Relaxed crystal structures

Cu2HgSiSeS3 (Cm), relaxed in r2SCANh:
{"group": "Cm", "cell": {"a": 7.833, "b": 7.804, "c": 6.498, "beta": 126.44}, "sites": [["Cu", "4b", 0, 0.2352, 0], ["Hg", "2a", 0.492, 0, 0.4893], ["Si", "2a", 0.9787, 0, 0.4775], ["Se", "2a", 0.3407, 0, 0.7556], ["S", "2a", 0.8954, 0, 0.7378], ["S", "4b", 0.3594, 0.2829, 0.2264]]}

Cu2HgSiTeS3 (Cm), relaxed in r2SCANh:
{"group": "Cm", "cell": {"a": 8.023, "b": 7.949, "c": 6.575, "beta": 125.86}, "sites": [["Cu", "4b", 0, 0.2235, 0], ["Hg", "2a", 0.4962, 0, 0.4853], ["Si", "2a", 0.9563, 0, 0.4538], ["Te", "2a", 0.3397, 0, 0.7557], ["S", "2a", 0.8845, 0, 0.7223], ["S", "4b", 0.3493, 0.2831, 0.2144]]}

Cu2HgGeSeS3 (Cm), relaxed in r2SCANh:
{"group": "Cm", "cell": {"a": 7.888, "b": 7.86, "c": 6.594, "beta": 126.21}, "sites": [["Cu", "4b", 0, 0.2351, 0], ["Hg", "2a", 0.4906, 0, 0.4846], ["Ge", "2a", 0.9817, 0, 0.4807], ["Se", "2a", 0.353, 0, 0.7628], ["S", "2a", 0.892, 0, 0.7464], ["S", "4b", 0.3563, 0.2756, 0.2188]]}

Cu2CdSiSeS3 (Cm), relaxed in r2SCANh:
{"group": "Cm", "cell": {"a": 7.823, "b": 7.799, "c": 6.479, "beta": 126.46}, "sites": [["Cu", "4b", 0, 0.236, 0], ["Cd", "2a", 0.4909, 0, 0.4798], ["Si", "2a", 0.9816, 0, 0.4811], ["Se", "2a", 0.3432, 0, 0.7527], ["S", "2a", 0.8937, 0, 0.7374], ["S", "4b", 0.3608, 0.2825, 0.2291]]}
